Relaxed surfaces of TaV2F2O4 (P42/mnm)

Miller indices refer to the conventional cell with roughly a = 4.7 Å, c = 9.2 Å. A slab's termination, or an adsorbate's site, needn't be the most stable one. Unless it was free, the lattice is the bulk crystal's, which may come from another functional.

A (110) slab (16 F, 32 O, 8 Ta and 16 V atoms, net moment 40 μB), relaxed in r2SCAN with the first 30 atoms held:
72
Lattice="6.635 0 0 0 9.2904 0 0 0 28.9103" pbc="T T F"
Ta 3.318 0 12.796
O 1.995 1.445 12.796
O 4.64 1.445 12.796
V 0 1.693 12.796
V 3.318 2.953 12.796
Ta 0 4.645 12.796
F 2.029 4.645 12.796
F 4.606 4.645 12.796
V 3.318 6.338 12.796
V 0 7.598 12.796
O 1.995 7.845 12.796
O 4.64 7.845 12.796
F 0 0 14.085
O 0 3.2 14.119
O 0 6.09 14.119
F 3.318 0 14.825
O 3.318 3.2 14.791
O 3.318 6.09 14.791
Ta 0 0 16.114
O 1.323 1.445 16.114
O 5.312 1.445 16.114
V 3.318 1.693 16.114
V 0 2.953 16.114
F 1.289 4.645 16.114
Ta 3.318 4.645 16.114
F 5.346 4.645 16.114
V 0 6.338 16.114
V 3.318 7.598 16.114
O 1.323 7.845 16.114
O 5.312 7.845 16.114
F 0 0 7.335
O 3.318 3.181 8.214
O 3.318 6.109 8.214
Ta 0 0 9.204
Ta 3.318 4.645 9.304
O 1.369 1.413 9.36
O 5.266 1.413 9.36
F 1.269 4.645 9.417
F 5.366 4.645 9.417
O 1.369 7.877 9.36
O 5.266 7.877 9.36
V 3.318 1.784 9.576
V 0 2.903 9.565
V 0 6.388 9.565
V 3.318 7.506 9.576
F 3.318 0 10.763
O 3.318 3.167 10.827
O 3.318 6.124 10.827
F 0 0 11.403
O 0 3.21 11.485
O 0 6.08 11.485
O 3.318 3.21 17.425
O 3.318 6.08 17.425
F 3.318 0 17.507
F 0 0 18.147
O 0 3.167 18.084
O 0 6.124 18.084
V 0 1.784 19.334
V 3.318 2.903 19.345
V 3.318 6.388 19.345
V 0 7.506 19.334
O 1.948 1.413 19.55
O 4.687 1.413 19.55
F 2.049 4.645 19.494
F 4.586 4.645 19.494
O 1.948 7.877 19.55
O 4.687 7.877 19.55
Ta 0 4.645 19.606
Ta 3.318 0 19.707
O 0 3.181 20.697
O 0 6.109 20.697
F 3.318 0 21.576

A (101) slab (12 F, 24 O, 6 Ta and 12 V atoms, net moment 30 μB), relaxed in r2SCAN with the first 18 atoms held:
54
Lattice="4.6917 0 0 0 10.4078 0 0 0 26.2487" pbc="T T F"
O 0.935 3.195 11.638
O 1.411 8.398 11.638
V 0 1.428 11.793
F 3.257 4.71 11.844
V 2.346 6.631 11.793
F 3.78 9.914 11.844
O 1.411 0.571 12.941
O 0.935 5.775 12.941
Ta 0 4.063 13.124
Ta 2.346 9.267 13.124
O 3.756 2.351 13.308
O 3.281 7.555 13.308
F 1.435 3.416 14.405
F 0.911 8.62 14.405
V 2.346 1.495 14.455
V 0 6.699 14.455
O 3.756 4.932 14.611
O 3.281 10.135 14.611
O 1.546 0.058 7.454
O 0.799 5.262 7.454
F 3.756 1.747 7.612
F 3.281 6.951 7.612
V 0.043 3.518 7.843
V 2.303 8.722 7.843
Ta 2.409 0.949 8.827
O 1.428 2.634 8.795
Ta 4.629 6.153 8.827
O 0.918 7.838 8.795
O 3.617 4.494 9.13
O 3.421 9.698 9.13
F 0.994 0.302 10.209
F 1.352 5.505 10.209
V 2.355 3.55 10.318
V 4.683 8.754 10.318
O 3.31 1.898 10.447
O 3.727 7.101 10.447
O 0.964 1.025 15.801
O 1.381 6.229 15.801
V 2.337 4.576 15.931
V 0.009 9.78 15.931
F 3.34 2.621 16.04
F 3.698 7.825 16.04
O 1.075 3.632 17.119
O 1.271 8.836 17.119
Ta 0.063 1.974 17.421
Ta 2.283 7.177 17.421
O 3.774 0.289 17.454
O 3.264 5.492 17.454
V 4.649 4.608 18.406
V 2.389 9.812 18.406
F 1.411 1.175 18.637
F 0.935 6.379 18.637
O 3.892 2.864 18.794
O 3.145 8.068 18.794

A (211) slab (20 F, 40 O, 10 Ta and 20 V atoms, net moment 50 μB), relaxed in r2SCAN with the first 40 atoms held:
90
Lattice="10.4078 0 0 4.2299 9.6004 0 0 0 26.8415" pbc="T T F"
O 11.276 2.832 11.284
Ta 10.408 4.586 11.374
Ta 7.319 9.386 11.374
F 8.94 1.348 11.543
O 9.539 6.34 11.464
O 4.335 6.572 11.878
F 3.736 1.604 12
V 2.636 3.424 12.025
V 9.954 8.225 12.025
O 12.12 5.203 12.101
O 1.377 0.083 12.28
O 6.916 5.435 12.515
O 6.581 0.315 12.694
V 5.657 2.093 12.77
F 4.557 3.914 12.795
V 12.976 6.893 12.77
O 8.187 8.546 12.917
F 9.761 4.169 13.252
O 13.391 8.778 13.331
Ta 8.293 0.932 13.421
Ta 5.204 5.732 13.421
O 7.424 2.686 13.51
F 11.055 7.295 13.59
O 2.221 2.918 13.925
F 5.851 7.55 14.047
O 10.005 1.549 14.147
V 7.839 4.571 14.071
V 4.75 9.371 14.071
O 3.492 6.029 14.326
O 4.801 1.781 14.562
O 8.696 6.261 14.741
F 2.442 0.26 14.842
V 10.861 3.239 14.817
V 7.772 8.04 14.817
O 6.072 4.892 14.963
F 7.646 0.516 15.298
O 11.276 5.124 15.378
Ta 3.089 2.078 15.467
Ta 10.408 6.878 15.467
O 9.539 8.632 15.557
F 13.338 8.778 7.365
O 4.076 4.287 7.833
O 6.844 3.271 8.519
O 10.914 7.889 8.499
F 4.608 1.628 8.595
V 2.63 4.88 8.898
V 10.001 9.555 8.882
Ta 5.114 3.452 9.145
Ta 12.597 8.442 9.052
O 3.068 6.644 9.163
O 7.607 0.63 9.306
F 11.128 4.882 9.498
F 5.795 5.34 9.841
O 2.185 0.634 9.923
V 7.661 2.41 10.046
O 14.305 9.005 10.017
V 4.715 7.183 10.102
O 3.439 3.801 10.268
O 9.028 9.138 10.474
O 8.747 3.909 10.582
F 6.735 7.562 10.649
V 0.547 0.95 10.729
V 7.746 5.669 10.777
O 6.002 2.632 10.876
F 11.924 7.895 11.094
F 8.892 3.569 15.748
O 4.406 8.832 15.965
V 5.631 0.914 16.112
V 2.662 5.795 16.065
F 3.672 3.903 16.192
O 12.069 7.555 16.26
O 1.38 2.326 16.368
O 6.969 7.663 16.574
V 5.693 4.281 16.739
O 6.511 2.46 16.825
V 13.154 9.054 16.795
O 3.993 1.23 16.919
F 4.613 6.124 17
F 9.688 6.582 17.344
O 8.978 1.234 17.535
O 7.34 4.82 17.678
Ta 5.294 8.012 17.697
Ta 8.219 3.022 17.789
V 7.778 6.584 17.944
V 10.814 1.909 17.96
F 1.57 0.236 18.246
O 9.902 3.575 18.342
O 13.971 8.193 18.323
O 6.332 7.177 19.009
F 7.477 2.686 19.477
